Relaxed structures: Pnma SrRuO3(010) on P41212 MgAs4(101)

3 cells of SrRuO3(010) on 1 of MgAs4(101), with [100] along [010]; the film is strained by +0.2% and −2.4% in the plane and +1.2% along its normal. The learned potential PET-MAD placed the film on the substrate, for up to three pairs of terminations. DFT then relaxed up to 6 Å on each side of the interface, with the rest of the substrate held and the rest of the film rigid, and the same atoms of each slab alone.

The interface (80 As, 20 Mg, 54 O, 18 Ru and 18 Sr atoms), relaxed in r2SCAN+rVV10:
190
Lattice="5.4005 0 0 0 16.7407 0 0 0 50.4" pbc="T T F"
As 3.872 11.186 6.958
As 1.795 9.969 7.55
Mg 3.457 13.554 7.816
As 3.459 7.028 7.906
As 4.967 15.616 8.019
As 3.13 0.375 8.632
Mg 1.839 5.092 8.612
As 0.053 11.122 8.902
As 4.634 2.116 9.391
As 1.461 13.088 9.446
As 5.028 6.156 9.524
As 2.585 8.676 9.471
As 2.719 3.311 10.184
As 0.229 14.995 10.275
As 0.662 7.936 10.796
As 2.185 16.362 10.804
Mg 4.372 10.046 11.163
As 3.651 5.218 11.351
As 2.756 12.34 11.39
Mg 0.918 1.871 11.566
Mg 3.713 14.766 12.374
As 0.124 4.321 12.525
As 0.946 11.466 12.755
Mg 1.634 6.549 12.924
As 4.862 0.358 13.177
As 3.238 8.728 13.177
As 3.061 1.871 13.791
As 5.277 13.215 14.062
As 1.754 14.674 14.515
As 4.455 3.734 14.629
As 5.04 7.905 14.587
As 2.34 10.503 14.556
As 2.577 5.192 15.081
As 0.361 16.536 15.353
As 2.162 1.309 15.967
As 0.538 9.679 15.967
Mg 4.334 11.858 16.22
As 3.646 6.942 16.388
As 2.824 14.087 16.618
Mg 1.066 3.671 16.758
Mg 3.766 16.479 17.498
As 0.124 6.063 17.637
As 0.946 13.208 17.867
Mg 1.634 8.292 18.035
As 4.862 2.1 18.288
As 3.238 10.47 18.289
As 3.061 3.614 18.903
As 5.277 14.957 19.174
As 1.754 16.416 19.627
As 4.455 5.476 19.741
As 5.04 9.647 19.699
As 2.34 12.245 19.668
As 2.577 6.935 20.193
As 0.361 1.537 20.465
As 2.162 3.051 21.079
As 0.538 11.422 21.078
Mg 4.334 13.6 21.332
As 3.646 8.684 21.5
As 2.824 15.829 21.73
Mg 1.066 5.413 21.869
Mg 3.766 1.48 22.61
As 0.124 7.805 22.749
As 0.946 14.95 22.979
Mg 1.634 10.034 23.147
As 4.862 3.843 23.4
As 3.238 12.213 23.4
As 3.061 5.356 24.014
As 5.277 16.699 24.286
As 1.754 1.417 24.738
As 5.04 11.389 24.811
As 2.34 13.987 24.78
As 4.455 7.218 24.852
As 2.577 8.677 25.305
As 0.361 3.28 25.576
As 2.162 4.793 26.19
As 0.538 13.164 26.19
Mg 4.334 15.342 26.443
As 3.646 10.426 26.612
As 2.811 0.852 26.833
Mg 1.046 7.085 26.915
As 0.236 9.492 27.726
Mg 3.721 3.239 27.815
As 0.909 0.008 28.071
Mg 1.613 11.857 28.181
As 3.106 14.093 28.484
As 5.103 5.47 28.755
As 3.32 7.061 29.274
As 5.314 1.751 29.457
As 4.97 13.304 29.761
As 5.273 8.44 29.915
As 2.286 15.877 29.908
As 2.015 2.834 30.014
As 2.35 10.438 30.22
As 0.859 4.732 30.999
As 0.111 15.366 30.983
As 3.132 5.821 31.357
As 0.235 10.396 31.407
As 3.718 11.979 31.382
Mg 0.69 1.56 32.192
Mg 0.721 7.154 32.492
O 1.645 0.216 33.325
O 4.774 2.551 33.279
O 1.978 2.879 33.297
O 1.997 8.48 33.339
Ru 0.525 15.216 33.344
Ru 3.233 1.383 33.401
Ru 0.463 4.233 33.447
O 2.036 14.08 33.432
Ru 3.201 6.936 33.496
O 4.789 8.147 33.49
Ru 3.256 12.524 33.636
O 4.735 13.77 33.638
O 4.453 16.622 33.61
Ru 0.519 9.831 33.655
O 4.387 5.431 33.903
O 1.584 5.824 33.858
O 1.808 11.244 33.967
O 4.508 11.065 34.153
Sr 3.184 15.39 35.405
Sr 0.431 1.278 35.511
Sr 3.077 4.103 35.506
O 3.184 1.524 35.632
O 0.512 3.804 35.612
Sr 3.124 9.696 35.581
Sr 0.485 12.633 35.597
Sr 0.355 6.918 35.696
O 3.19 7.228 35.689
O 0.572 9.372 35.727
O 3.168 12.929 35.715
O 0.6 15.228 35.659
O 1.623 0.223 37.449
O 4.34 5.314 37.364
O 1.651 5.724 37.404
O 4.365 10.935 37.389
O 1.675 11.322 37.397
O 4.331 16.477 37.395
Ru 3.217 1.352 37.585
Ru 0.51 4.132 37.564
Ru 3.201 6.926 37.596
Ru 0.522 9.738 37.602
Ru 3.224 12.535 37.592
Ru 0.531 15.338 37.584
O 4.771 2.537 37.785
O 2.079 2.957 37.796
O 4.779 13.734 37.811
O 4.735 8.153 37.854
O 2.034 8.497 37.883
O 2.045 14.111 37.855
O 3.203 1.053 39.568
Sr 0.644 1.38 39.568
Sr 3.344 4.133 39.568
O 0.503 4.46 39.568
O 3.203 6.633 39.568
Sr 0.644 6.96 39.568
Sr 3.344 9.713 39.568
O 0.503 10.04 39.568
O 3.203 12.214 39.568
Sr 0.644 12.54 39.568
Sr 3.344 15.293 39.568
O 0.503 15.62 39.568
O 4.731 2.594 41.325
O 2.031 2.918 41.325
O 4.731 8.175 41.325
O 2.031 8.499 41.325
O 4.731 13.755 41.325
O 2.031 14.079 41.325
Ru 3.223 1.361 41.553
Ru 0.523 4.152 41.553
Ru 3.223 6.942 41.553
Ru 0.523 9.732 41.553
Ru 3.223 12.522 41.553
Ru 0.523 15.312 41.553
O 1.715 0.128 41.781
O 4.415 5.384 41.781
O 1.715 5.709 41.781
O 4.415 10.965 41.781
O 1.715 11.289 41.781
O 4.415 16.545 41.781
Sr 0.402 1.343 43.538
O 3.243 1.67 43.538
O 0.543 3.843 43.538
Sr 3.103 4.17 43.538
Sr 0.402 6.923 43.538
O 3.243 7.25 43.538
O 0.543 9.423 43.538
Sr 3.103 9.75 43.538
Sr 0.402 12.503 43.538
O 3.243 12.83 43.538
O 0.543 15.004 43.538
Sr 3.103 15.33 43.538

The strained slab of Pnma SrRuO3(010) alone (54 O, 18 Ru and 18 Sr atoms), relaxed in r2SCAN+rVV10:
90
Lattice="5.4005 0 0 0 16.7407 0 0 0 24" pbc="T T F"
O 4.585 2.608 6.999
O 1.885 2.831 6.999
O 4.585 8.189 6.999
O 1.885 8.412 6.999
O 4.585 13.769 6.999
O 1.885 13.992 6.999
Ru 3.12 1.373 7.284
Ru 0.42 4.066 7.284
Ru 3.12 6.953 7.284
Ru 0.42 9.646 7.284
Ru 3.12 12.533 7.284
Ru 0.42 15.226 7.284
O 1.684 0.018 7.437
O 4.384 5.421 7.437
O 1.684 5.598 7.437
O 4.384 11.002 7.437
O 1.684 11.178 7.437
O 4.384 16.582 7.437
Sr 0.346 1.298 9.091
Sr 3.046 4.141 9.091
Sr 0.346 6.878 9.091
Sr 3.046 9.721 9.091
Sr 0.346 12.458 9.091
Sr 3.046 15.301 9.091
O 3.132 1.678 9.202
O 0.432 3.761 9.202
O 3.132 7.258 9.202
O 0.432 9.341 9.202
O 3.132 12.838 9.202
O 0.432 14.921 9.202
O 1.595 0.117 10.908
O 4.296 5.321 10.908
O 1.595 5.698 10.908
O 4.296 10.901 10.908
O 1.595 11.278 10.908
O 4.296 16.481 10.908
Ru 3.14 1.313 11.163
Ru 0.44 4.126 11.163
Ru 3.14 6.893 11.163
Ru 0.44 9.706 11.163
Ru 3.14 12.473 11.163
Ru 0.44 15.286 11.163
O 4.678 2.532 11.377
O 1.978 2.907 11.377
O 4.678 8.112 11.377
O 1.978 8.487 11.377
O 4.678 13.692 11.377
O 1.978 14.067 11.377
O 3.123 1.016 13.107
Sr 0.563 1.342 13.107
Sr 3.263 4.096 13.107
O 0.423 4.422 13.107
O 3.123 6.596 13.107
Sr 0.563 6.923 13.107
Sr 3.263 9.676 13.107
O 0.423 10.003 13.107
O 3.123 12.176 13.107
Sr 0.563 12.503 13.107
Sr 3.263 15.256 13.107
O 0.423 15.583 13.107
O 4.651 2.557 14.864
O 1.95 2.881 14.864
O 4.651 8.137 14.864
O 1.95 8.461 14.864
O 4.651 13.717 14.864
O 1.95 14.042 14.864
Ru 3.143 1.324 15.092
Ru 0.442 4.114 15.092
Ru 3.143 6.904 15.092
Ru 0.442 9.694 15.092
Ru 3.143 12.484 15.092
Ru 0.442 15.275 15.092
O 1.635 0.091 15.32
O 4.335 5.347 15.32
O 1.635 5.671 15.32
O 4.335 10.927 15.32
O 1.635 11.252 15.32
O 4.335 16.508 15.32
Sr 0.322 1.306 17.077
O 3.162 1.632 17.077
O 0.462 3.806 17.077
Sr 3.022 4.133 17.077
Sr 0.322 6.886 17.077
O 3.162 7.213 17.077
O 0.462 9.386 17.077
Sr 3.022 9.713 17.077
Sr 0.322 12.466 17.077
O 3.162 12.793 17.077
O 0.462 14.966 17.077
Sr 3.022 15.293 17.077

The interface (80 As, 20 Mg, 54 O, 18 Ru and 18 Sr atoms), relaxed in r2SCAN+rVV10:
190
Lattice="5.4005 0 0 0 16.7407 0 0 0 50.4" pbc="T T F"
As 5.225 2.978 7.153
Mg 0.984 0.729 7.439
As 3.163 6.896 7.885
As 4.896 15.334 7.939
Mg 1.516 4.723 8.17
As 0.354 9.462 8.354
As 3.266 0.215 8.707
As 5.265 11.658 8.837
As 1.867 12.971 9.279
As 4.599 2.192 9.383
As 4.891 6.103 9.395
As 2.426 8.657 9.396
As 2.619 3.394 10.112
As 0.437 14.798 10.125
As 0.49 7.893 10.705
As 2.222 16.315 10.809
Mg 4.312 10.128 11.03
As 3.618 5.212 11.301
As 2.816 12.314 11.41
Mg 1.041 1.891 11.603
Mg 3.815 14.707 12.273
As 0.124 4.321 12.461
As 0.946 11.466 12.692
Mg 1.634 6.549 12.86
As 4.862 0.358 13.113
As 3.238 8.728 13.113
As 3.061 1.871 13.727
As 5.277 13.215 13.999
As 5.04 7.905 14.524
As 2.34 10.503 14.492
As 1.754 14.674 14.451
As 4.455 3.734 14.565
As 2.577 5.192 15.017
As 0.361 16.536 15.289
As 2.162 1.309 15.903
As 0.538 9.679 15.903
Mg 4.334 11.858 16.156
As 3.646 6.942 16.324
As 2.824 14.087 16.554
Mg 1.066 3.671 16.694
Mg 3.766 16.479 17.434
As 0.124 6.063 17.573
As 0.946 13.208 17.803
Mg 1.634 8.292 17.972
As 4.862 2.1 18.225
As 3.238 10.47 18.225
As 3.061 3.614 18.839
As 5.277 14.957 19.11
As 5.04 9.647 19.635
As 2.34 12.245 19.604
As 1.754 16.416 19.563
As 4.455 5.476 19.677
As 2.577 6.935 20.129
As 0.361 1.537 20.401
As 2.162 3.051 21.015
As 0.538 11.422 21.015
Mg 4.334 13.6 21.268
As 3.646 8.684 21.436
As 2.824 15.829 21.666
Mg 1.066 5.413 21.805
Mg 3.766 1.48 22.546
As 0.124 7.805 22.685
As 0.946 14.95 22.915
Mg 1.634 10.034 23.083
As 4.862 3.843 23.336
As 3.238 12.213 23.337
As 3.061 5.356 23.951
As 5.277 16.699 24.222
As 1.754 1.417 24.674
As 5.04 11.389 24.747
As 2.34 13.987 24.716
As 4.455 7.218 24.788
As 2.577 8.677 25.241
As 0.361 3.28 25.512
As 2.162 4.793 26.127
As 0.538 13.164 26.126
Mg 4.334 15.342 26.38
As 3.646 10.426 26.548
As 2.82 0.824 26.795
Mg 1.137 7.157 27.039
Mg 3.873 3.258 27.635
As 0.086 9.545 27.82
As 0.847 0.115 28.025
Mg 1.673 11.643 28.034
As 3.165 13.876 28.266
As 4.942 5.548 28.727
As 3.22 7.199 29.155
As 0.253 1.916 29.584
As 1.896 15.416 29.692
As 2.316 3.255 29.764
As 4.646 12.893 29.92
As 4.488 9.127 30.032
As 2.325 10.223 30.236
As 3.564 0.318 30.666
As 0.833 4.928 30.715
As 5.263 14.952 31.029
As 2.605 12.431 31.143
As 1.918 7.113 31.203
Mg 0.428 1.105 32.315
Mg 3.075 3.806 32.29
Ru 3.139 0.904 32.882
Ru 0.383 4.014 32.924
O 4.429 2.482 33.011
O 1.735 2.44 33.05
O 4.307 5.262 33.087
O 1.664 16.438 33.248
Ru 3.004 6.741 33.338
O 4.475 10.857 33.306
Ru 0.372 14.912 33.339
O 1.847 5.123 33.514
O 1.772 10.753 33.516
Ru 3.099 12.169 33.456
O 4.571 16.526 33.529
O 4.4 8.073 33.633
Ru 0.354 9.457 33.578
O 1.758 13.57 33.738
O 4.404 13.601 33.676
O 1.659 7.996 33.924
Sr 0.345 6.449 35.348
Sr 3.082 15.124 35.309
Sr 3.071 3.755 35.442
Sr 3.089 9.428 35.405
Sr 0.419 12.254 35.383
O 2.992 0.981 35.532
Sr 0.391 1.06 35.459
O 0.268 3.875 35.502
O 0.268 9.762 35.529
O 0.371 15.247 35.537
O 3.119 6.287 35.551
O 3.102 11.929 35.603
O 4.63 7.764 37.244
O 4.616 2.183 37.331
O 1.915 2.677 37.331
O 1.919 8.233 37.259
O 4.643 13.353 37.301
O 1.946 13.839 37.255
Ru 3.018 1.048 37.448
Ru 0.312 3.806 37.448
Ru 3.032 6.617 37.43
Ru 0.337 14.972 37.442
Ru 0.33 9.381 37.468
Ru 3.043 12.201 37.467
O 1.449 5.431 37.616
O 4.156 16.169 37.622
O 1.456 16.61 37.649
O 4.16 4.992 37.667
O 4.186 10.594 37.729
O 1.487 11 37.686
Sr 0.199 1.018 39.438
O 3.039 1.345 39.438
O 0.339 3.519 39.438
Sr 2.899 3.845 39.438
Sr 0.199 6.598 39.438
O 3.039 6.925 39.438
O 0.339 9.099 39.438
Sr 2.899 9.425 39.438
Sr 0.199 12.179 39.438
O 3.039 12.505 39.438
O 0.339 14.679 39.438
Sr 2.899 15.006 39.438
O 4.212 5.06 41.195
O 1.512 5.384 41.195
O 4.212 10.64 41.195
O 1.512 10.964 41.195
O 4.212 16.22 41.195
O 1.512 16.544 41.195
Ru 3.02 1.037 41.423
Ru 0.319 3.827 41.423
Ru 3.02 6.617 41.423
Ru 0.319 9.407 41.423
Ru 3.02 12.197 41.423
Ru 0.319 14.987 41.423
O 4.528 2.27 41.651
O 1.827 2.594 41.651
O 4.528 7.85 41.651
O 1.827 8.174 41.651
O 4.528 13.43 41.651
O 1.827 13.754 41.651
O 3 0.728 43.408
Sr 0.44 1.055 43.408
Sr 3.14 3.808 43.408
O 0.3 4.135 43.408
O 3 6.309 43.408
Sr 0.44 6.635 43.408
Sr 3.14 9.389 43.408
O 0.3 9.715 43.408
O 3 11.889 43.408
Sr 0.44 12.216 43.408
Sr 3.14 14.969 43.408
O 0.3 15.295 43.408
